Relaxed structures from a DFT study of interstitial H at the As core of the 90° Shockley partial in GaAs (F-43m)

They can include metastable forms and reference structures, such as a clean host or a free molecule. Learned potentials proposed many of the starting structures, and made any amorphous part.

The defect in the dipole's cell (As288Ga288H, charge +3), relaxed in r2SCAN:
577
Lattice="19.6274 -19.6999 0.0151 21.968 19.6999 -0.0305 0 0 16.0337" pbc="T T T"
Ga 22.732 -15.986 0.01
As 15.686 -13.515 0.01
As 22.625 -13.535 0.005
Ga 18.01 -12.697 0.011
As 10.983 -10.264 0.025
As 17.971 -10.242 0.007
Ga 20.291 -9.428 0.004
As 20.321 -6.971 0.002
Ga 22.638 -6.151 -0.002
Ga 29.482 -6.231 0.007
Ga 8.6 -6.131 0.017
Ga 15.7 -6.145 0.001
As 29.511 -3.781 -0.007
As 36.208 -3.78 -0.005
As 8.51 -3.668 0.019
As 15.823 -3.687 -0.003
Ga 3.817 -2.873 0.013
Ga 18.183 -2.872 -0.001
As 18.52 -0.426 -0.003
Ga 1.127 0.427 0.01
As 21.14 2.874 -0.01
As 35.453 2.87 -0.006
As 14.351 3 -0.007
Ga 23.472 3.711 -0.014
Ga 37.777 3.738 -0.016
Ga 16.643 3.753 -0.007
As 30.603 6.096 0.026
As 16.709 6.187 0.001
As 23.582 6.165 -0.007
Ga 32.939 6.946 0.003
Ga 19.004 6.994 -0.006
Ga 25.911 6.975 -0.003
As 12.131 9.409 -0.016
As 19.022 9.441 -0.001
As 25.948 9.436 -0.004
Ga 14.428 10.201 0.02
Ga 21.321 10.265 -0.008
Ga 28.273 10.254 0.008
As 21.282 12.722 -0.01
As 28.249 12.721 -0.006
Ga 16.677 13.466 -0.01
Ga 23.587 13.541 -0.012
As 23.477 16 -0.022
Ga 18.837 16.803 -0.011
As 3.473 -0.417 0.062
Ga 7.9 0.425 0.07
Ga 30.583 3.612 0.067
As 14.396 12.642 0.058
Ga 31.809 -3.084 0.163
Ga 13.9 0.618 0.241
As 32.262 -0.678 0.568
Ga 11.622 0.617 1.337
As 34.542 -0.714 1.462
Ga 12.175 -6.067 1.948
As 12.234 -3.58 1.863
As 28.761 -0.484 1.935
Ga 24.321 0.428 1.922
Ga 39.309 0.473 1.944
As 10.967 2.934 1.903
Ga 8.702 7.009 1.948
As 16.998 -16.789 2.011
Ga 19.309 -15.968 2.014
As 19.179 -13.521 2.012
As 26.044 -13.504 1.989
Ga 14.478 -12.741 2.018
Ga 21.483 -12.704 2.008
As 14.467 -10.262 2.011
As 21.44 -10.253 2.005
As 28.301 -10.263 1.987
Ga 30.61 -9.519 1.998
Ga 9.816 -9.402 2.03
Ga 16.803 -9.432 2.014
Ga 23.741 -9.431 2.004
As 30.589 -7.094 2
As 16.839 -6.965 2.018
As 23.763 -6.98 2.001
As 9.828 -6.909 2.017
Ga 19.176 -6.153 2.009
Ga 26.066 -6.179 1.996
As 5.025 -3.677 2.025
As 19.3 -3.692 2.013
As 26.152 -3.722 1.991
Ga 35.054 -3.104 2.029
Ga 21.637 -2.858 1.996
Ga 28.454 -2.944 2.004
Ga 14.67 -2.827 1.981
As 21.964 -0.41 1.975
Ga 17.482 0.43 2.016
As 4.241 2.874 2
As 17.714 2.879 1.999
As 24.634 2.874 1.979
Ga 34.143 3.556 1.999
Ga 20.022 3.707 1.996
Ga 27.006 3.669 1.988
Ga 6.492 3.762 1.962
Ga 13.214 3.823 1.976
As 27.087 6.137 1.994
As 34.11 6.059 2.006
As 13.27 6.239 2.001
As 20.127 6.16 1.998
Ga 29.433 6.938 2.034
Ga 15.576 6.985 2.006
Ga 22.436 6.989 1.997
As 15.58 9.421 2.02
As 22.472 9.447 1.998
As 29.462 9.425 2.012
Ga 17.87 10.241 2.004
Ga 24.787 10.268 1.998
As 17.831 12.693 2.001
As 24.762 12.73 1.994
Ga 20.12 13.521 1.995
Ga 27.081 13.559 2
As 20.01 15.982 1.983
Ga 22.294 16.816 1.98
As 21.985 19.278 1.977
Ga 32.872 -6.324 2.103
Ga 7.346 -2.812 2.061
As 15.176 -0.407 2.063
Ga 4.646 0.432 2.059
As 31.708 2.745 2.122
As 32.798 -3.889 2.217
As 7.032 -0.355 2.199
Ga 31.007 0.376 2.423
H 34.293 0.15 2.696
As 11.762 -0.373 3.673
Ga 11.17 -2.773 3.918
As 38.233 -0.438 3.946
Ga 27.633 0.403 3.897
Ga 9.86 3.811 3.935
As 9.847 6.237 3.945
As 20.447 -16.816 4.021
Ga 22.737 -15.982 4.018
As 15.695 -13.51 4.022
As 22.621 -13.537 4.014
Ga 18.02 -12.698 4.017
Ga 24.91 -12.715 4.007
As 10.982 -10.269 4.027
As 24.864 -10.273 4.006
As 17.978 -10.246 4.014
Ga 27.159 -9.479 3.996
Ga 13.304 -9.393 4.007
Ga 20.296 -9.432 4.01
As 20.326 -6.977 4.008
As 27.152 -7.047 4.001
As 13.323 -6.904 3.986
Ga 29.461 -6.342 4.006
Ga 22.638 -6.151 4.004
Ga 15.679 -6.116 4.019
Ga 8.671 -6.023 4.026
As 29.446 -3.925 3.994
As 36.239 -3.755 4.037
As 22.751 -3.696 3.999
As 15.773 -3.647 4.028
As 8.694 -3.511 4.029
Ga 3.793 -2.885 4.019
Ga 18.154 -2.853 4.012
Ga 25.064 -2.877 3.993
As 3.463 -0.427 4.018
As 25.334 -0.423 3.966
Ga 1.143 0.435 3.995
Ga 20.859 0.428 4.007
As 28.146 2.824 4.014
As 14.292 2.883 3.962
As 21.15 2.876 3.996
As 35.461 2.912 4.019
As 7.577 2.992 3.988
Ga 16.589 3.696 4
Ga 23.484 3.707 3.987
Ga 37.809 3.749 3.989
As 16.684 6.146 4.009
As 23.593 6.167 3.994
Ga 32.938 6.939 4.011
Ga 12.139 7.019 4.003
Ga 18.984 6.967 4.001
Ga 25.924 6.986 3.995
As 12.129 9.444 4.006
As 19.012 9.419 4.003
As 25.968 9.456 3.997
Ga 14.439 10.194 4.032
Ga 21.311 10.251 4.002
Ga 28.299 10.292 4.007
As 21.274 12.708 3.999
As 28.305 12.777 3.998
Ga 16.687 13.477 4.013
Ga 23.577 13.529 3.995
As 23.461 15.987 3.987
Ga 18.874 16.782 3.997
As 18.502 -0.407 4.058
Ga 14.063 0.421 4.057
Ga 30.566 3.605 4.116
As 30.596 6.09 4.064
As 14.419 12.627 4.068
Ga 31.652 -3.052 4.239
Ga 8.056 0.608 4.261
Ga 36.078 0.593 4.329
As 31.157 -0.643 4.75
Ga 10.326 0.611 5.352
As 28.851 -0.624 5.749
As 10.946 2.929 5.915
As 16.985 -16.813 6.033
Ga 19.297 -15.979 6.029
As 19.17 -13.529 6.026
As 26.047 -13.5 6.023
Ga 14.515 -12.691 6.028
Ga 21.477 -12.712 6.021
As 21.434 -10.26 6.018
As 28.309 -10.257 6
As 14.486 -10.228 6.01
Ga 30.611 -9.485 6.027
Ga 9.815 -9.404 6.029
Ga 16.818 -9.419 6.017
Ga 23.734 -9.44 6.009
As 30.602 -7.055 6.032
As 16.852 -6.961 6.01
As 23.752 -6.991 6.01
As 9.827 -6.912 6.028
Ga 26.056 -6.204 6.007
Ga 12.172 -6.066 6.009
Ga 19.185 -6.15 6.011
As 26.118 -3.757 6.004
As 5.004 -3.703 6.015
As 19.307 -3.693 6.006
As 12.225 -3.574 6.005
Ga 28.416 -3.027 5.977
Ga 35.091 -2.975 6.037
Ga 21.642 -2.862 6.004
Ga 7.317 -2.835 6.015
As 34.767 -0.504 5.964
As 21.964 -0.414 6.007
Ga 4.492 0.436 6.043
Ga 24.286 0.442 5.985
Ga 39.339 0.441 5.991
As 4.238 2.887 6.01
As 17.697 2.869 6.006
As 24.614 2.885 5.999
Ga 13.236 3.728 5.971
Ga 20.017 3.695 5.999
Ga 26.972 3.7 5.991
Ga 6.503 3.764 6.019
As 13.259 6.17 5.991
As 20.123 6.152 6.004
As 27.074 6.159 6.007
As 34.159 6.165 6.017
Ga 8.71 7.007 5.966
Ga 15.558 6.964 6.014
Ga 22.436 6.979 5.999
Ga 29.417 6.966 6.041
As 15.575 9.404 6.032
As 22.47 9.437 6.004
As 29.456 9.443 6.018
Ga 17.869 10.222 6.007
Ga 24.785 10.255 6.002
As 17.84 12.672 6.007
As 24.754 12.716 5.999
Ga 20.124 13.518 6.007
Ga 27.071 13.538 5.996
As 20.018 15.979 6.008
Ga 22.303 16.818 5.996
As 22.035 19.284 5.985
Ga 32.898 -6.296 6.085
Ga 14.636 -2.796 6.055
As 6.787 -0.414 6.098
Ga 17.332 0.428 6.062
As 31.911 2.842 6.141
Ga 34.239 3.711 6.068
As 32.867 -3.858 6.161
As 14.934 -0.344 6.193
Ga 32.532 0.469 6.447
As 10.194 -0.401 7.677
Ga 10.827 -2.799 7.92
As 25.487 -0.42 7.923
Ga 27.877 0.422 7.88
Ga 35.935 0.39 7.928
Ga 9.873 3.779 7.932
As 20.448 -16.82 8.035
Ga 22.736 -15.983 8.031
As 15.685 -13.526 8.033
As 22.629 -13.532 8.025
Ga 18.007 -12.702 8.031
Ga 24.91 -12.674 8.016
As 10.98 -10.252 8.039
As 17.97 -10.245 8.026
As 24.88 -10.234 8.014
Ga 13.312 -9.417 8.018
Ga 20.29 -9.429 8.021
Ga 27.183 -9.437 8.004
As 20.321 -6.971 8.02
As 27.198 -6.99 8.011
As 13.352 -6.944 7.994
Ga 22.638 -6.151 8.015
Ga 29.501 -6.205 8.028
Ga 8.598 -6.13 8.033
Ga 15.7 -6.144 8.018
As 36.24 -3.801 8.02
As 8.509 -3.667 8.035
As 15.822 -3.686 8.014
As 22.754 -3.69 8.011
As 29.555 -3.747 8.017
Ga 3.82 -2.875 8.033
Ga 18.182 -2.871 8.016
Ga 25.073 -2.863 8.002
As 18.519 -0.425 8.014
As 38.238 -0.435 7.979
Ga 20.844 0.43 7.996
As 35.455 2.827 8.035
As 7.627 2.889 8.002
As 21.139 2.876 8.007
As 28.179 2.858 7.971
As 14.352 3 8.009
Ga 23.472 3.713 8.002
Ga 37.767 3.721 8.016
Ga 16.643 3.753 8.008
As 30.599 6.108 8.042
As 9.841 6.208 7.964
As 16.709 6.186 8.017
As 23.581 6.166 8.009
Ga 12.14 6.981 7.993
Ga 19.004 6.994 8.01
Ga 25.91 6.976 8.013
Ga 32.934 6.962 8.021
As 12.133 9.409 8.001
As 19.023 9.441 8.015
As 25.947 9.438 8.013
Ga 14.43 10.201 8.037
Ga 21.322 10.261 8.01
Ga 28.273 10.255 8.023
As 21.285 12.718 8.012
As 28.248 12.722 8.01
Ga 16.69 13.454 8.01
Ga 23.589 13.538 8.006
As 23.481 15.996 8.002
Ga 18.859 16.798 8.009
As 3.486 -0.418 8.088
Ga 1.147 0.429 8.052
Ga 7.899 0.425 8.088
Ga 30.577 3.627 8.095
As 14.404 12.64 8.077
Ga 31.864 -3.021 8.218
Ga 13.9 0.617 8.258
As 32.423 -0.628 8.719
Ga 11.622 0.616 9.353
As 34.705 -0.623 9.772
As 12.233 -3.577 9.879
As 28.767 -0.476 9.941
Ga 24.317 0.43 9.939
As 10.968 2.934 9.919
As 16.993 -16.812 10.035
Ga 19.297 -15.975 10.036
As 19.175 -13.527 10.031
As 26.046 -13.502 10.006
Ga 14.471 -12.74 10.035
Ga 21.479 -12.706 10.026
As 14.466 -10.26 10.027
As 21.439 -10.254 10.022
As 28.306 -10.259 10.004
Ga 30.614 -9.512 10.014
Ga 9.813 -9.396 10.046
Ga 16.801 -9.432 10.031
Ga 23.741 -9.43 10.021
As 30.602 -7.086 10.016
As 16.838 -6.965 10.035
As 23.764 -6.98 10.017
As 9.827 -6.905 10.033
Ga 19.175 -6.153 10.025
Ga 26.068 -6.175 10.011
Ga 12.174 -6.064 9.965
As 5.026 -3.678 10.046
As 19.298 -3.692 10.029
As 26.156 -3.718 10.005
Ga 35.098 -3.042 10.029
Ga 21.634 -2.858 10.012
Ga 28.458 -2.935 10.014
Ga 14.67 -2.826 9.998
As 21.961 -0.409 9.992
Ga 17.482 0.431 10.034
Ga 39.29 0.438 9.999
As 4.244 2.874 10.02
As 17.714 2.879 10.016
As 24.631 2.875 9.995
Ga 34.148 3.58 10.028
Ga 20.022 3.708 10.013
Ga 27.003 3.671 10.005
Ga 6.494 3.763 9.98
Ga 13.214 3.822 9.992
As 27.085 6.139 10.011
As 34.101 6.077 10.013
As 13.27 6.237 10.017
As 20.127 6.161 10.015
Ga 8.704 7.012 9.964
Ga 15.577 6.982 10.023
Ga 22.436 6.989 10.015
As 15.582 9.417 10.036
As 22.472 9.447 10.017
As 29.46 9.43 10.028
Ga 17.872 10.237 10.023
Ga 24.787 10.268 10.017
As 17.834 12.686 10.025
As 24.762 12.73 10.015
Ga 20.12 13.522 10.016
Ga 27.081 13.558 10.019
As 20.011 15.978 10.011
Ga 22.293 16.815 10.003
As 21.981 19.274 10.004
Ga 32.886 -6.313 10.121
Ga 7.346 -2.813 10.08
As 15.176 -0.406 10.08
Ga 4.65 0.432 10.085
As 31.702 2.773 10.14
Ga 29.43 6.945 10.051
As 32.849 -3.881 10.237
As 7.035 -0.356 10.219
Ga 31.007 0.403 10.428
As 11.762 -0.373 11.69
Ga 11.17 -2.772 11.936
As 38.083 -0.427 11.937
Ga 27.633 0.403 11.905
Ga 35.702 0.428 11.883
As 20.445 -16.821 12.038
Ga 22.733 -15.984 12.036
As 15.68 -13.537 12.033
As 22.619 -13.539 12.03
Ga 18.003 -12.711 12.031
Ga 24.908 -12.717 12.024
As 10.98 -10.263 12.043
As 17.971 -10.255 12.03
As 24.863 -10.274 12.022
Ga 27.157 -9.481 12.012
Ga 13.303 -9.391 12.023
Ga 20.29 -9.437 12.026
As 20.323 -6.981 12.024
As 27.151 -7.049 12.015
As 13.323 -6.903 12.002
Ga 29.459 -6.345 12.018
Ga 22.635 -6.154 12.019
Ga 15.679 -6.115 12.036
Ga 8.672 -6.024 12.045
As 29.447 -3.93 12
As 22.748 -3.698 12.013
As 15.773 -3.646 12.045
As 8.694 -3.512 12.048
Ga 3.789 -2.885 12.039
Ga 18.154 -2.852 12.029
Ga 25.061 -2.877 12.004
As 3.456 -0.428 12.039
As 25.334 -0.423 11.979
Ga 1.131 0.428 12.021
Ga 20.86 0.428 12.024
As 28.142 2.826 12.03
As 14.292 2.883 11.979
As 21.15 2.876 12.013
As 35.421 2.865 12.009
As 7.579 2.99 12.005
Ga 16.59 3.696 12.017
Ga 23.484 3.707 12.005
Ga 37.76 3.71 11.996
Ga 9.861 3.81 11.951
As 16.684 6.146 12.026
As 9.847 6.235 11.962
As 23.594 6.166 12.013
Ga 32.935 6.947 12.022
Ga 12.139 7.017 12.019
Ga 18.984 6.967 12.02
Ga 25.924 6.986 12.014
As 12.128 9.441 12.021
As 19.011 9.419 12.024
As 25.968 9.455 12.016
Ga 14.439 10.187 12.047
Ga 21.31 10.253 12.022
Ga 28.299 10.292 12.026
As 21.272 12.71 12.021
As 28.305 12.777 12.017
Ga 16.685 13.479 12.034
Ga 23.575 13.53 12.015
As 23.457 15.987 12.011
Ga 18.85 16.82 12.002
As 36.235 -3.767 12.051
As 18.502 -0.407 12.075
Ga 14.063 0.421 12.075
Ga 30.557 3.618 12.129
As 30.593 6.1 12.081
As 14.422 12.615 12.082
Ga 31.655 -3.059 12.23
Ga 8.058 0.607 12.28
As 31.13 -0.653 12.719
Ga 10.328 0.611 13.371
As 28.845 -0.632 13.757
As 34.761 -0.472 13.915
As 10.947 2.929 13.932
As 16.966 -16.818 14.034
Ga 19.28 -15.986 14.038
As 19.163 -13.535 14.039
As 26.045 -13.503 14.039
Ga 14.509 -12.695 14.033
Ga 21.47 -12.717 14.036
As 21.429 -10.264 14.033
As 28.306 -10.262 14.016
As 14.485 -10.231 14.024
Ga 30.608 -9.491 14.041
Ga 9.817 -9.408 14.049
Ga 16.816 -9.421 14.031
Ga 23.73 -9.443 14.024
As 30.596 -7.063 14.045
As 16.851 -6.962 14.026
As 23.748 -6.995 14.025
As 9.829 -6.914 14.047
Ga 19.184 -6.151 14.026
Ga 26.051 -6.208 14.019
Ga 12.172 -6.066 14.026
As 26.11 -3.761 14.015
As 5.004 -3.703 14.033
As 19.307 -3.694 14.022
As 12.226 -3.574 14.022
Ga 28.406 -3.036 13.979
Ga 21.643 -2.863 14.02
Ga 35.064 -2.944 14.028
Ga 7.317 -2.836 14.032
As 21.967 -0.415 14.024
Ga 24.29 0.441 14.002
Ga 39.246 0.427 13.957
As 4.239 2.885 14.026
As 17.697 2.869 14.024
As 24.615 2.883 14.017
Ga 13.237 3.728 13.988
Ga 20.017 3.695 14.017
Ga 26.972 3.698 14.008
Ga 34.223 3.704 14.036
Ga 6.503 3.763 14.035
As 13.259 6.17 14.008
As 20.123 6.152 14.022
As 27.075 6.157 14.025
As 34.155 6.16 14.025
Ga 8.708 7.004 13.982
Ga 15.558 6.964 14.031
Ga 22.436 6.979 14.017
As 22.47 9.437 14.022
As 29.456 9.443 14.038
Ga 17.867 10.225 14.028
Ga 24.785 10.255 14.02
As 17.835 12.674 14.029
As 24.754 12.716 14.017
Ga 20.114 13.532 14.022
Ga 27.071 13.538 14.014
As 19.998 15.993 14.016
Ga 22.286 16.826 14.012
As 21.975 19.286 13.989
Ga 32.893 -6.308 14.091
Ga 14.637 -2.796 14.072
As 6.787 -0.415 14.116
Ga 4.492 0.435 14.059
Ga 17.332 0.428 14.08
As 31.902 2.83 14.142
Ga 29.418 6.966 14.061
As 15.574 9.403 14.05
As 32.858 -3.875 14.157
As 14.934 -0.344 14.21
Ga 32.514 0.445 14.377
As 10.195 -0.401 15.694
Ga 35.931 0.472 15.824
Ga 10.828 -2.799 15.937
As 25.493 -0.423 15.941
Ga 27.885 0.415 15.895
Ga 9.874 3.779 15.949
As 20.442 -16.82 16.041
Ga 24.906 -12.679 16.032
As 24.873 -10.24 16.03
Ga 13.313 -9.421 16.033
Ga 27.175 -9.448 16.02
As 27.182 -7.005 16.027
As 13.352 -6.947 16.01
As 22.755 -3.691 16.028
Ga 25.075 -2.866 16.017
As 38.202 -0.427 15.999
Ga 20.846 0.428 16.013
As 7.628 2.889 16.018
As 28.182 2.852 15.989
As 9.84 6.207 15.981
Ga 12.139 6.98 16.01
